Relaxed structures from a DFT study of one H2 molecule in amorphous silicon oxycarbide with 9% C and no H (modelled as Si42C10O64)

They can include metastable forms, forms that only their symmetry keeps from distorting, and reference structures, such as a clean host or a free molecule. Many lattices were held, and may come from another functional. Learned potentials proposed many of the starting structures, and made any amorphous part.

A cell of the film with one added H2 (10 C, 2 H, 64 O and 42 Si atoms), relaxed in r2SCAN+rVV10:
118
Lattice="11.4653 -0.0098 0.0348 -0.0104 11.7536 -0.1837 0.0364 -0.1831 11.8966" pbc="T T T"
Si 11.308 8.899 -0.067
Si 0.908 6.293 -0.034
O 1.116 7.901 0.005
Si 8.169 8.619 0.147
O 3.392 0.631 0.309
Si 5.349 9.491 0.282
Si 2.588 3.982 0.36
O 0.223 10.356 0.451
Si 5.613 3.966 0.624
O 9.298 5.445 0.558
O 1.164 3.362 0.853
Si 8.753 3.978 0.982
C 9.832 8.28 0.985
O 3.955 9.255 1.129
C 6.954 9.523 1.242
C 3.935 3.954 1.622
Si 10.025 6.493 1.567
C 7.916 1.174 1.703
C 0.311 5.907 1.7
C 7.067 4.1 1.81
Si 3.176 0.228 1.876
Si 0.404 10.91 1.946
Si 0.204 3.986 2.03
O 4.159 6.805 1.966
Si 7.529 11.191 2.037
O 11.206 0.615 2.058
C 9.977 3.263 2.153
O 9.115 10.831 2.236
O 1.989 10.996 2.167
O 4.588 11.438 2.23
Si 9.827 1.394 2.4
Si 3.79 8.315 2.443
O 6.834 6.882 2.514
Si 9.672 9.332 2.549
O 2.881 1.576 2.669
Si 7.003 2.494 2.765
Si 3.933 5.423 2.781
Si 6.905 8.477 2.761
O 2.193 8.139 2.893
O 11.18 9.803 3.024
Si 3.947 2.71 3.057
O 9.392 6.233 3.057
O 5.469 2.142 3.211
Si 6.774 5.391 3.158
Si 1.272 6.748 3.153
O 0.873 3.581 3.474
O 8.424 8.742 3.453
O 6.763 11.308 3.512
O 5.259 5.039 3.62
C 5.277 8.98 3.569
Si 5.203 10.812 3.587
Si 9.473 3.167 3.973
C 2.528 5.702 4.005
O 9.924 1.581 4.077
O 7.848 2.926 4.104
O 0.082 6.811 4.302
O 3.299 3.183 4.499
Si 10.121 6.04 4.508
Si 1.927 4.075 4.602
O 7.462 5.457 4.631
O 10.067 4.416 4.829
O 4.211 11.252 4.798
H 1.482 0.684 5.006
H 0.74 0.755 5.06
O 4.637 6.999 5.149
Si 5.529 8.303 5.266
Si 3.126 6.626 5.487
O 9.374 6.767 5.73
O 6.994 7.813 5.738
Si 7.794 6.413 5.889
O 2.202 7.931 5.904
O 1.182 4.122 6.061
Si 4.183 10.678 6.32
O 5.014 9.294 6.415
O 3.431 5.792 6.858
O 2.72 10.325 6.92
Si 2.031 8.879 7.243
O 5.07 -0.013 7.296
O 7.549 5.626 7.264
Si 0.945 4.481 7.632
O 0.511 9.197 7.712
O 1.303 6.028 8.061
O 10.884 4.567 8.225
Si 2.874 6.392 8.266
O 2.88 8.015 8.388
O 1.957 3.517 8.475
O 10.344 7.323 8.536
O 9.531 10.071 8.633
Si 5.846 0.075 8.684
O 6.674 1.457 8.711
Si 10.709 8.898 8.742
O 6.919 10.649 8.8
O 4.623 3.095 8.872
Si 7.512 5.371 8.856
Si 10.478 5.838 9.232
O 7.059 3.895 9.28
Si 3.276 3.799 9.387
O 3.506 5.439 9.404
O 6.418 6.419 9.439
Si 6.05 2.692 9.559
O 8.937 5.533 9.585
O 4.608 0.229 9.744
Si 8.308 10.549 9.657
O 11.139 8.989 10.278
O 11.409 5.814 10.605
O 8.302 9.297 10.68
O 8.349 0.186 10.77
O 3.07 3.126 10.852
Si 6.133 6.617 11.018
O 5.288 8.005 11.175
Si 4.811 0.491 11.333
C 5.957 2.082 11.399
O 5.489 10.793 11.525
O 8.677 2.783 11.58
O 5.595 5.171 11.596
O 7.544 6.992 11.723
Si 7.773 1.415 11.751
O 2.353 5.346 11.778

A cell of the film with one added H2 (10 C, 2 H, 64 O and 42 Si atoms), relaxed in r2SCAN+rVV10:
118
Lattice="11.471 -0.129 0.153 -0.1281 11.8684 0.2918 0.1527 0.2932 11.757" pbc="T T T"
Si 3.9 5.395 0.28
O 10.326 5.03 0.42
O 3.348 6.891 0.437
O 7.371 7.14 0.367
Si 11.143 6.384 0.538
H 0.264 9.785 0.452
H 0.862 10.133 0.731
O 10.112 7.537 1.081
Si 3.741 8.253 1.208
O 6.816 0.23 1.366
O 8.409 3.698 1.435
O 0.84 6.32 1.473
O 4.146 4.663 1.719
O 5.288 8.077 1.743
Si 6.771 7.364 1.865
O 2.549 8.275 2.344
Si 8.254 4.663 2.749
Si 1.309 7.221 2.717
Si 9.703 7.351 2.664
C 6.646 5.712 2.788
O 9.488 5.729 2.873
Si 5.092 4.765 3.058
C 8.037 8.036 3.229
Si 6.839 11.73 3.249
O 8.257 10.916 3.389
O 0.027 11.434 3.52
O 5.516 3.315 3.647
C 11.29 7.967 3.557
O 5.626 10.63 3.591
O 1.791 6.054 3.744
O 8.454 3.594 3.952
Si 0.027 9.88 4.038
O 10.289 1.529 4.149
Si 6.855 6.867 4.222
O 4.268 5.493 4.281
Si 8.387 9.545 4.304
Si 0.084 0.699 4.433
C 7.163 1.111 4.473
O 5.623 7.94 4.468
Si 8.823 2.162 4.615
O 1.591 1.253 4.749
O 4.225 1.336 4.686
Si 2.95 6.203 4.849
Si 5.593 9.548 4.836
Si 5.581 2.235 4.864
O 1.455 9.901 4.915
O 3.026 7.803 5.113
C 9.977 9.473 5.225
Si 10.673 7.701 5.343
O 7.116 5.921 5.523
O 9.678 6.427 5.622
Si 2.928 1.256 5.674
C 7.149 9.825 5.711
Si 1.979 8.753 5.934
O 4.432 9.943 5.899
O 9.16 2.558 6.149
Si 7.188 11.643 6.14
O 2.455 5.6 6.274
O 11.119 11.731 6.318
O 5.374 2.988 6.379
Si 8.354 6.118 6.546
C 0.496 7.845 6.495
O 2.866 2.566 6.647
Si 9.913 10.688 6.615
O 6.099 0.105 6.85
O 8.658 11.704 6.838
O 3.244 11.989 7.095
Si 1.269 6.27 7.159
O 8.061 7.566 7.212
Si 7.062 8.805 7.283
O 11.502 5.102 7.378
O 5.515 8.215 7.444
O 2.733 9.008 7.37
Si 4.312 9.326 7.449
Si 4.17 2.907 7.576
Si 8.997 2.958 7.676
C 8.684 4.834 7.851
O 10.097 9.756 7.918
Si 4.617 11.965 8.044
Si 11.01 8.438 8.095
O 7.753 2.081 8.248
Si 10.302 5.53 8.4
O 10.316 2.591 8.592
O 3.563 4.013 8.637
O 1.837 6.662 8.645
O 10.195 7.13 8.639
O 7.351 9.671 8.651
C 4.834 1.592 8.786
C 4.636 10.381 8.983
O 0.549 9.036 9.082
Si 6.508 2.291 9.268
O 6.319 3.928 9.268
Si 7.59 4.95 9.359
O 7.21 6.505 9.565
O 1.195 3.334 9.665
Si 1.487 7.873 9.689
O 10.774 4.872 9.77
Si 6.236 9.934 9.812
Si 11.067 3.278 9.868
Si 2.724 3.738 10.022
O 2.747 8.728 10.141
Si 3.876 1.088 10.35
Si 3.427 10.157 10.43
O 5.852 8.507 10.504
O 2.739 11.66 10.453
O 7.023 1.731 10.719
O 8.339 4.491 10.706
O 0.607 7.21 10.829
O 3.172 2.426 10.863
Si 6.509 7.093 10.886
O 6.733 10.968 10.989
O 2.999 4.944 11.062
O 10.333 2.895 11.284
O 5.504 5.911 11.344
O 4.877 0.598 11.528
Si 6.484 0.451 11.571
Si 9.434 4.161 11.841
O 3.874 9.856 11.999

A cell of the film with one added H2 (10 C, 2 H, 64 O and 42 Si atoms), relaxed in r2SCAN+rVV10:
118
Lattice="11.471 -0.129 0.153 -0.1281 11.8684 0.2918 0.1527 0.2932 11.757" pbc="T T T"
Si 3.905 5.391 0.288
O 10.338 5.019 0.429
O 3.355 6.887 0.445
O 7.376 7.137 0.372
Si 11.152 6.374 0.545
H 9.747 10.329 0.473
H 9.65 10.865 0.982
O 10.123 7.529 1.085
Si 3.747 8.25 1.215
O 6.823 0.225 1.375
O 8.414 3.694 1.443
O 0.849 6.312 1.481
O 4.151 4.66 1.728
O 5.293 8.073 1.752
Si 6.777 7.361 1.87
O 2.549 8.273 2.346
Si 1.315 7.216 2.724
Si 9.709 7.349 2.668
Si 8.26 4.66 2.756
C 6.652 5.709 2.794
O 9.492 5.727 2.88
Si 5.098 4.762 3.066
C 8.043 8.034 3.234
Si 6.842 11.728 3.259
O 8.262 10.919 3.406
O 0.03 11.431 3.528
C 11.295 7.964 3.563
O 5.631 10.626 3.6
O 5.521 3.313 3.657
O 1.797 6.05 3.752
O 8.46 3.591 3.959
Si 0.032 9.877 4.047
O 10.292 1.524 4.159
Si 6.861 6.864 4.228
O 4.275 5.491 4.288
Si 8.391 9.542 4.312
Si 0.088 0.694 4.442
C 7.166 1.109 4.483
O 5.629 7.937 4.475
Si 8.826 2.159 4.623
O 4.229 1.334 4.696
O 1.594 1.249 4.759
Si 5.598 9.544 4.844
Si 5.585 2.233 4.874
Si 2.956 6.2 4.857
O 1.459 9.898 4.923
O 3.031 7.801 5.121
C 9.981 9.468 5.233
Si 10.678 7.697 5.349
O 7.123 5.917 5.528
O 9.684 6.422 5.629
Si 2.932 1.252 5.683
C 7.153 9.821 5.72
Si 1.983 8.75 5.942
O 4.436 9.939 5.907
Si 7.192 11.639 6.149
O 9.164 2.554 6.157
O 2.461 5.596 6.282
O 11.124 11.724 6.327
O 5.378 2.985 6.389
C 0.501 7.841 6.502
Si 8.36 6.113 6.553
Si 9.917 10.683 6.623
O 2.869 2.561 6.658
O 8.663 11.7 6.845
O 6.103 0.101 6.859
O 3.249 11.985 7.104
Si 1.275 6.266 7.165
O 8.066 7.562 7.219
Si 7.067 8.8 7.291
O 11.507 5.097 7.385
O 2.737 9.005 7.379
O 5.519 8.21 7.451
Si 4.317 9.321 7.457
Si 4.174 2.903 7.587
Si 9.002 2.953 7.684
C 8.688 4.829 7.858
O 10.099 9.751 7.926
Si 11.013 8.433 8.102
Si 4.621 11.961 8.053
O 7.758 2.076 8.256
Si 10.307 5.524 8.408
O 10.322 2.585 8.598
O 3.567 4.009 8.647
O 10.199 7.124 8.646
O 1.844 6.659 8.651
O 7.356 9.665 8.659
C 4.839 1.587 8.796
C 4.64 10.376 8.991
O 0.552 9.03 9.089
Si 6.514 2.285 9.277
O 6.326 3.922 9.279
Si 7.595 4.946 9.366
O 7.209 6.501 9.569
O 1.2 3.328 9.675
Si 1.492 7.868 9.695
O 10.779 4.865 9.777
Si 6.24 9.929 9.819
Si 11.071 3.271 9.875
Si 2.729 3.733 10.032
O 2.746 8.728 10.152
Si 3.881 1.084 10.361
Si 3.433 10.154 10.439
O 5.853 8.501 10.511
O 2.743 11.655 10.464
O 7.031 1.724 10.727
O 8.345 4.495 10.715
O 0.616 7.2 10.836
O 3.177 2.421 10.874
Si 6.512 7.088 10.893
O 6.736 10.962 10.996
O 3.003 4.941 11.072
O 10.332 2.888 11.287
O 5.51 5.905 11.353
O 4.885 0.594 11.538
Si 6.491 0.444 11.58
Si 9.439 4.156 11.848
O 3.882 9.853 12.006

A cell of the film with one added H2 (10 C, 2 H, 64 O and 42 Si atoms), relaxed in r2SCAN+rVV10:
118
Lattice="11.471 -0.129 0.153 -0.1281 11.8684 0.2918 0.1527 0.2932 11.757" pbc="T T T"
Si 3.901 5.396 0.271
O 10.32 5.04 0.406
O 3.348 6.891 0.428
O 7.372 7.141 0.357
Si 11.143 6.389 0.527
O 10.119 7.547 1.072
Si 3.741 8.254 1.197
O 6.816 0.232 1.357
O 8.411 3.7 1.427
O 0.837 6.317 1.465
H 0.848 2.852 1.73
O 4.147 4.665 1.712
O 5.287 8.076 1.734
Si 6.772 7.365 1.855
H 0.967 3.516 2.051
O 2.543 8.278 2.328
Si 8.257 4.666 2.74
Si 1.309 7.221 2.707
Si 9.705 7.356 2.654
C 6.648 5.713 2.779
O 9.49 5.732 2.862
Si 5.094 4.766 3.049
C 8.038 8.038 3.219
Si 6.84 11.732 3.24
O 8.258 10.919 3.381
C 11.291 7.97 3.548
O 0.028 11.436 3.51
O 5.517 3.317 3.639
O 5.628 10.631 3.582
O 1.794 6.051 3.73
O 8.456 3.597 3.943
Si 0.029 9.883 4.032
O 10.286 1.527 4.142
Si 6.856 6.869 4.212
O 4.27 5.495 4.272
Si 8.387 9.547 4.294
Si 0.084 0.701 4.423
C 7.163 1.113 4.464
O 5.624 7.942 4.457
Si 8.822 2.164 4.607
O 1.591 1.254 4.74
O 4.226 1.338 4.678
Si 2.95 6.203 4.838
Si 5.594 9.549 4.827
Si 5.581 2.236 4.855
O 1.455 9.904 4.909
O 3.024 7.804 5.1
C 9.977 9.475 5.216
Si 10.673 7.703 5.334
O 7.117 5.923 5.513
O 9.679 6.428 5.611
Si 2.928 1.257 5.665
C 7.15 9.827 5.702
Si 1.979 8.754 5.925
O 4.432 9.943 5.889
O 9.159 2.56 6.14
Si 7.189 11.645 6.131
O 2.454 5.601 6.263
O 11.121 11.732 6.308
O 5.374 2.989 6.37
Si 8.355 6.12 6.536
C 0.496 7.846 6.486
O 2.866 2.566 6.639
Si 9.914 10.69 6.606
O 6.099 0.107 6.84
O 8.659 11.706 6.829
Si 1.269 6.271 7.148
O 3.244 11.989 7.085
O 8.063 7.568 7.202
Si 7.064 8.807 7.273
O 11.501 5.103 7.367
O 5.517 8.216 7.434
O 2.735 9.006 7.361
Si 4.314 9.326 7.439
Si 4.17 2.908 7.568
Si 8.997 2.959 7.667
C 8.683 4.835 7.842
O 10.098 9.759 7.909
Si 4.617 11.966 8.035
Si 11.01 8.44 8.086
O 7.752 2.082 8.239
Si 10.302 5.532 8.391
O 10.316 2.592 8.583
O 3.562 4.013 8.629
O 1.839 6.662 8.634
O 10.195 7.132 8.629
O 7.353 9.672 8.642
C 4.834 1.592 8.778
C 4.637 10.382 8.974
O 0.551 9.036 9.071
Si 6.508 2.292 9.259
O 6.319 3.928 9.259
Si 7.589 4.951 9.349
O 7.206 6.506 9.553
O 1.195 3.335 9.657
Si 1.489 7.873 9.677
O 10.775 4.874 9.76
Si 6.237 9.935 9.802
Si 11.067 3.28 9.859
Si 2.724 3.738 10.014
O 2.746 8.731 10.132
Si 3.874 1.087 10.342
Si 3.429 10.158 10.42
O 2.737 11.659 10.445
O 5.851 8.507 10.494
O 7.023 1.731 10.709
O 8.338 4.494 10.696
O 0.613 7.211 10.821
O 3.17 2.424 10.854
Si 6.508 7.094 10.877
O 6.733 10.968 10.98
O 3.001 4.944 11.054
O 10.331 2.898 11.274
O 5.505 5.911 11.337
O 4.878 0.598 11.519
Si 6.484 0.451 11.562
Si 9.433 4.165 11.831
O 3.876 9.856 11.989

A cell of the film with one added H2 (10 C, 2 H, 64 O and 42 Si atoms), relaxed in r2SCAN+rVV10:
118
Lattice="11.471 -0.129 0.153 -0.1281 11.8684 0.2918 0.1527 0.2932 11.757" pbc="T T T"
Si 3.893 5.399 0.274
O 10.323 5.032 0.415
O 3.342 6.895 0.431
O 7.363 7.144 0.359
Si 11.137 6.388 0.532
O 10.109 7.542 1.075
Si 3.734 8.258 1.201
O 6.809 0.234 1.361
O 8.402 3.703 1.428
O 0.836 6.323 1.466
O 4.138 4.668 1.714
O 5.281 8.081 1.738
Si 6.764 7.368 1.857
O 2.537 8.281 2.333
Si 8.247 4.668 2.742
Si 1.302 7.224 2.711
Si 9.697 7.357 2.657
C 6.639 5.716 2.781
O 9.48 5.734 2.867
Si 5.085 4.769 3.052
C 8.03 8.041 3.222
Si 6.832 11.735 3.244
O 8.251 10.922 3.386
O 0.019 11.438 3.515
O 5.508 3.32 3.642
C 11.283 7.972 3.551
O 5.62 10.634 3.586
O 1.785 6.058 3.737
O 8.447 3.598 3.944
Si 0.02 9.885 4.035
O 10.281 1.532 4.146
Si 6.848 6.872 4.215
O 4.262 5.498 4.275
Si 8.379 9.549 4.298
Si 0.076 0.702 4.428
C 7.155 1.115 4.468
O 5.616 7.945 4.462
Si 8.814 2.166 4.609
O 1.583 1.257 4.744
O 4.217 1.341 4.681
Si 2.943 6.207 4.843
Si 5.586 9.552 4.831
Si 5.573 2.239 4.859
O 1.447 9.906 4.911
O 3.018 7.808 5.107
C 9.969 9.477 5.22
Si 10.666 7.705 5.337
O 7.109 5.926 5.516
O 9.671 6.431 5.615
Si 2.921 1.26 5.669
C 7.142 9.83 5.706
Si 1.971 8.757 5.929
O 4.424 9.947 5.894
O 9.149 2.564 6.142
Si 7.181 11.648 6.135
O 2.447 5.604 6.268
O 11.112 11.733 6.313
O 5.367 2.992 6.374
Si 8.347 6.123 6.54
C 0.488 7.849 6.489
O 2.858 2.57 6.643
Si 9.905 10.692 6.609
O 6.091 0.109 6.846
O 8.651 11.709 6.833
O 3.237 11.993 7.09
Si 1.262 6.274 7.153
O 8.054 7.571 7.206
Si 7.055 8.81 7.278
O 11.494 5.106 7.372
O 5.508 8.22 7.439
O 2.725 9.011 7.365
Si 4.305 9.33 7.444
Si 4.163 2.911 7.572
Si 8.989 2.963 7.669
C 8.675 4.838 7.845
O 10.086 9.76 7.912
Si 4.61 11.969 8.04
Si 11.001 8.442 8.089
O 7.746 2.085 8.243
Si 10.293 5.534 8.394
O 10.311 2.598 8.581
O 3.555 4.017 8.632
O 1.831 6.668 8.639
O 10.186 7.134 8.632
O 7.344 9.675 8.647
C 4.827 1.596 8.783
C 4.627 10.385 8.978
O 0.54 9.041 9.074
Si 6.502 2.294 9.264
O 6.313 3.931 9.264
Si 7.581 4.955 9.352
O 7.197 6.51 9.555
O 1.187 3.339 9.659
Si 1.478 7.878 9.682
O 10.765 4.876 9.764
Si 6.226 9.938 9.807
Si 11.059 3.282 9.86
Si 2.716 3.743 10.017
O 2.733 8.737 10.14
H 9.781 11.453 10.228
Si 3.867 1.093 10.347
Si 3.42 10.163 10.425
O 5.841 8.509 10.499
O 2.729 11.664 10.45
O 7.018 1.734 10.714
O 8.331 4.504 10.701
O 0.6 7.212 10.822
H 9.93 11.864 10.832
O 3.162 2.43 10.858
Si 6.5 7.097 10.88
O 6.719 10.971 10.985
O 2.991 4.949 11.057
O 10.32 2.898 11.273
O 5.497 5.913 11.34
O 4.87 0.606 11.525
Si 6.476 0.455 11.567
Si 9.426 4.167 11.833
O 3.87 9.861 11.993

A cell of the film with one added H2 (10 C, 2 H, 64 O and 42 Si atoms), relaxed in r2SCAN+rVV10:
118
Lattice="11.471 -0.129 0.153 -0.1281 11.8684 0.2918 0.1527 0.2932 11.757" pbc="T T T"
Si 3.909 5.363 0.326
O 7.381 7.104 0.408
O 10.342 4.99 0.468
O 3.36 6.859 0.483
Si 11.154 6.348 0.579
O 10.125 7.501 1.123
Si 3.755 8.226 1.246
O 6.822 0.195 1.408
O 8.42 3.662 1.479
O 0.854 6.289 1.512
O 4.153 4.633 1.767
O 5.3 8.042 1.787
Si 6.783 7.327 1.906
O 2.552 8.263 2.371
Si 9.714 7.314 2.706
Si 8.264 4.625 2.793
C 6.657 5.675 2.83
Si 1.327 7.197 2.75
O 9.498 5.692 2.917
Si 5.103 4.729 3.103
C 8.048 7.999 3.271
Si 6.845 11.693 3.291
O 8.264 10.879 3.431
C 11.303 7.929 3.599
O 5.633 10.592 3.633
O 0.039 11.393 3.56
O 5.523 3.276 3.687
O 1.838 6.033 3.761
O 8.458 3.553 3.994
Si 0.038 9.842 4.083
O 10.277 1.464 4.19
H 0.183 4.197 4.232
O 4.292 5.455 4.337
Si 6.865 6.83 4.264
Si 8.395 9.508 4.345
Si 0.087 0.656 4.474
C 7.166 1.073 4.516
O 5.633 7.903 4.51
O 4.227 1.301 4.728
Si 8.824 2.12 4.658
O 1.593 1.216 4.791
Si 5.585 2.197 4.905
Si 2.971 6.173 4.891
Si 5.601 9.511 4.878
O 1.464 9.864 4.96
H 11.441 3.88 5.073
O 3.041 7.772 5.163
C 9.985 9.435 5.267
Si 10.683 7.663 5.385
O 7.127 5.884 5.564
Si 2.93 1.221 5.716
O 9.689 6.39 5.666
C 7.158 9.788 5.753
O 4.441 9.908 5.942
Si 1.988 8.718 5.981
O 9.17 2.522 6.19
Si 7.194 11.605 6.183
O 2.457 5.564 6.308
O 5.377 2.951 6.42
O 11.129 11.689 6.361
C 0.505 7.808 6.538
Si 8.364 6.082 6.588
O 2.868 2.531 6.69
Si 9.919 10.65 6.657
O 8.665 11.668 6.879
O 3.25 11.955 7.137
Si 1.279 6.235 7.201
O 5.977 11.937 7.185
O 0.042 5.196 7.279
O 8.07 7.53 7.254
Si 7.07 8.769 7.325
O 2.741 8.976 7.417
O 5.523 8.178 7.487
Si 4.321 9.29 7.492
Si 4.174 2.872 7.618
Si 9.005 2.922 7.717
C 8.692 4.798 7.894
O 10.101 9.719 7.96
Si 11.016 8.402 8.137
Si 4.623 11.93 8.086
O 7.759 2.046 8.287
Si 10.309 5.496 8.448
O 10.325 2.557 8.632
O 3.569 3.979 8.678
O 1.853 6.63 8.685
O 10.201 7.096 8.683
O 7.358 9.636 8.693
C 4.84 1.557 8.828
C 4.644 10.346 9.025
O 0.557 9.001 9.122
Si 6.515 2.255 9.309
O 6.329 3.892 9.312
Si 7.598 4.915 9.403
O 7.214 6.47 9.604
O 1.202 3.304 9.708
Si 1.495 7.838 9.729
O 10.777 4.837 9.818
Si 11.074 3.243 9.91
Si 6.244 9.899 9.854
Si 2.732 3.707 10.065
O 2.747 8.699 10.192
Si 3.882 1.055 10.393
O 5.859 8.471 10.546
Si 3.437 10.125 10.471
O 2.745 11.626 10.496
O 7.033 1.694 10.758
O 8.347 4.465 10.753
O 3.178 2.392 10.905
Si 6.517 7.058 10.928
O 0.615 7.171 10.866
O 6.739 10.932 11.032
O 3.009 4.912 11.107
O 10.336 2.858 11.323
O 5.513 5.876 11.39
Si 6.491 0.416 11.613
O 4.885 0.567 11.57
Si 9.443 4.127 11.883
O 3.897 9.826 12.035

A cell of the film with one added H2 (10 C, 2 H, 64 O and 42 Si atoms), relaxed in r2SCAN+rVV10:
118
Lattice="11.471 -0.129 0.153 -0.1281 11.8684 0.2918 0.1527 0.2932 11.757" pbc="T T T"
Si 3.908 5.423 0.246
O 7.379 7.169 0.332
O 10.332 5.06 0.385
O 3.354 6.918 0.404
Si 11.151 6.413 0.504
O 10.125 7.57 1.046
Si 3.748 8.279 1.175
O 6.823 0.261 1.332
O 8.414 3.729 1.398
O 0.847 6.345 1.44
O 4.153 4.691 1.685
O 5.294 8.102 1.711
Si 6.779 7.391 1.829
O 2.55 8.304 2.305
Si 9.711 7.382 2.628
Si 8.261 4.693 2.712
Si 1.315 7.247 2.683
C 6.653 5.74 2.753
O 9.494 5.759 2.836
Si 5.099 4.793 3.024
C 8.044 8.065 3.194
Si 6.845 11.759 3.214
O 8.264 10.947 3.355
C 11.297 7.996 3.523
O 0.033 11.462 3.487
O 5.521 3.343 3.613
O 5.633 10.658 3.556
O 1.798 6.081 3.71
O 8.46 3.622 3.913
Si 0.034 9.909 4.007
O 10.293 1.556 4.118
O 4.275 5.521 4.247
Si 6.861 6.896 4.187
Si 8.393 9.574 4.269
Si 0.089 0.726 4.4
C 7.168 1.139 4.439
O 5.63 7.969 4.434
Si 8.826 2.191 4.579
O 1.595 1.281 4.717
O 4.23 1.364 4.654
Si 5.586 2.263 4.83
Si 2.956 6.231 4.816
Si 5.599 9.577 4.801
O 1.461 9.93 4.883
O 3.032 7.831 5.08
C 9.982 9.502 5.19
Si 10.679 7.73 5.309
O 7.122 5.951 5.487
Si 2.933 1.284 5.642
O 9.684 6.456 5.586
C 7.155 9.855 5.677
Si 1.985 8.781 5.901
O 4.438 9.972 5.865
O 9.159 2.59 6.112
Si 7.194 11.673 6.106
O 2.459 5.627 6.24
O 5.379 3.016 6.345
O 11.125 11.758 6.286
Si 8.359 6.149 6.51
C 0.502 7.873 6.461
O 2.871 2.594 6.615
Si 9.917 10.715 6.581
O 3.378 0.148 6.771
O 6.104 0.134 6.816
O 8.664 11.734 6.804
Si 1.274 6.298 7.124
O 8.068 7.598 7.175
Si 7.069 8.836 7.248
O 11.505 5.13 7.344
O 2.74 9.035 7.337
O 5.523 8.244 7.409
Si 4.319 9.354 7.415
Si 4.175 2.935 7.543
Si 8.996 2.993 7.637
C 8.685 4.866 7.815
O 10.097 9.78 7.881
Si 4.623 11.994 8.012
Si 11.014 8.466 8.061
O 7.756 2.112 8.212
Si 10.305 5.559 8.366
O 10.318 2.632 8.549
O 3.571 4.043 8.602
O 1.844 6.69 8.61
O 10.199 7.159 8.604
O 7.359 9.702 8.616
C 4.839 1.62 8.754
H 11.536 0.414 8.902
C 4.643 10.409 8.95
O 0.555 9.063 9.046
Si 6.513 2.322 9.235
O 6.323 3.958 9.235
Si 7.593 4.982 9.323
O 7.211 6.537 9.527
O 1.199 3.373 9.625
H 0.298 12.041 9.578
O 10.775 4.903 9.736
Si 1.493 7.9 9.653
Si 11.071 3.309 9.831
Si 6.244 9.965 9.777
Si 2.729 3.768 9.985
O 2.749 8.759 10.11
Si 3.881 1.117 10.319
Si 3.44 10.183 10.398
O 2.749 11.683 10.427
O 5.859 8.538 10.471
O 7.031 1.762 10.684
O 8.342 4.528 10.671
O 3.169 2.452 10.825
O 0.617 7.237 10.795
Si 6.515 7.124 10.852
O 3.009 4.972 11.028
O 6.738 10.999 10.954
O 10.333 2.925 11.243
O 5.512 5.941 11.312
Si 6.491 0.482 11.537
O 4.885 0.633 11.497
Si 9.438 4.193 11.803
O 3.887 9.881 11.966

A cell of the film with one added H2 (10 C, 2 H, 64 O and 42 Si atoms), relaxed in r2SCAN+rVV10:
118
Lattice="11.7218 -0.2661 -0.0354 -0.2665 11.6506 -0.3247 -0.0356 -0.3248 11.7668" pbc="T T T"
H 4.297 10.833 -0.232
Si 9.354 10.247 -0.115
H 4.389 10.3 0.282
O 9.814 6.55 0.354
O 7.28 6.314 0.936
Si 1.509 8.655 0.957
Si 8.91 3.254 1.134
O 10.034 2.082 1.236
O 1.411 10.199 1.404
Si 6.409 1.624 1.504
O 2.944 8.061 1.509
O 9.276 10.096 1.503
Si 1.686 0.138 1.558
Si 8.802 6.28 1.623
O 7.492 2.774 1.736
O 0.261 7.925 1.686
O 6.988 0.246 2.108
O 0.328 0.842 2.071
O 5.096 2.034 2.339
O 2.863 0.818 2.37
Si 11.102 1.788 2.395
C 9.21 4.606 2.43
O 0.065 3.515 2.774
C 9.252 7.551 2.893
Si 8.691 9.427 2.873
Si 11.132 7.427 3.015
O 7.057 9.701 2.973
Si 3.327 8.04 3.089
Si 6.276 11.128 3.143
O 4.649 11.348 3.238
Si 4.136 1.12 3.277
Si 10.874 4.45 3.403
O 11.547 5.916 3.52
O 10.151 1.331 3.615
O 4.809 8.45 3.605
O 2.957 6.606 3.743
O 2.444 9.176 3.758
O 6.858 7.051 3.898
O -0.119 8.789 4.139
O 9.237 10.287 4.149
Si 8.486 4.001 4.178
O 7.637 2.62 4.342
O 1.112 11.225 4.281
Si 8.386 6.856 4.439
O 3.73 1.987 4.595
Si 1.18 9.63 4.581
Si 5.725 7.804 4.778
O 7.017 0.154 4.869
C 10.178 3.763 4.99
Si 10.458 1.98 5.077
O 2.834 4.535 5.247
O 5.342 3.938 5.34
Si 3.126 6.133 5.298
O 0.307 1.883 5.358
Si 7.596 1.5 5.539
C 8.018 5.29 5.485
O 9.001 7.935 5.47
Si 3.852 3.295 5.553
Si 9.396 10.918 5.642
Si 0.761 0.411 5.83
C 4.859 6.631 5.885
O 6.551 8.742 5.869
O 10.976 10.878 5.996
Si 6.098 5.195 6.085
C 9.277 1.069 6.175
O 1.439 9.46 6.157
O 2.057 6.93 6.272
Si 9.568 4.546 6.568
Si 8.033 8.588 6.582
O 6.674 2.109 6.735
O 8.601 10.075 6.806
O 1.731 0.601 7.088
O 3.539 2.897 7.094
Si 2.025 8.342 7.137
O 10.862 5.26 7.358
O 3.596 8.659 7.497
Si 4.593 7.383 7.58
O 8.231 7.48 7.766
Si 9.689 1.66 7.879
Si 7.039 3.157 7.946
C 6.255 4.879 7.929
C 8.895 3.384 7.962
O 1.345 4.093 8.033
O 11.326 1.59 8.07
Si 2.688 3.253 8.438
O 3.776 6.237 8.421
Si 0.982 1.028 8.46
Si 7.205 6.453 8.544
O 5.948 7.57 8.473
O 1.119 8.423 8.469
Si 0.146 5.019 8.613
O 0.427 11.345 9.007
O 9.094 0.772 9.11
Si 4.758 5.166 9.143
O 2.078 1.962 9.204
O 6.473 2.377 9.264
O 1.005 6.104 9.439
O 3.769 3.924 9.459
Si 9.202 4.061 9.706
O 10.838 4.191 9.734
Si 0.62 7.622 9.782
O 10.726 7.368 9.902
C 8.183 5.783 10.007
O 5.388 5.91 10.488
Si 9.464 1.01 10.697
Si 9.384 7.032 10.743
O 11.09 0.959 10.847
Si 6.858 2.496 10.823
Si 0.294 -0.108 10.883
C 8.703 2.732 11.014
O 1.366 8.136 11.124
O 8.725 8.513 11.056
Si 6.766 5.425 11.241
O 10.879 10.049 11.153
O 8.876 -0.347 11.454
O 6.31 3.881 11.451
O 1.66 0.098 11.727
O 6.186 1.263 11.65
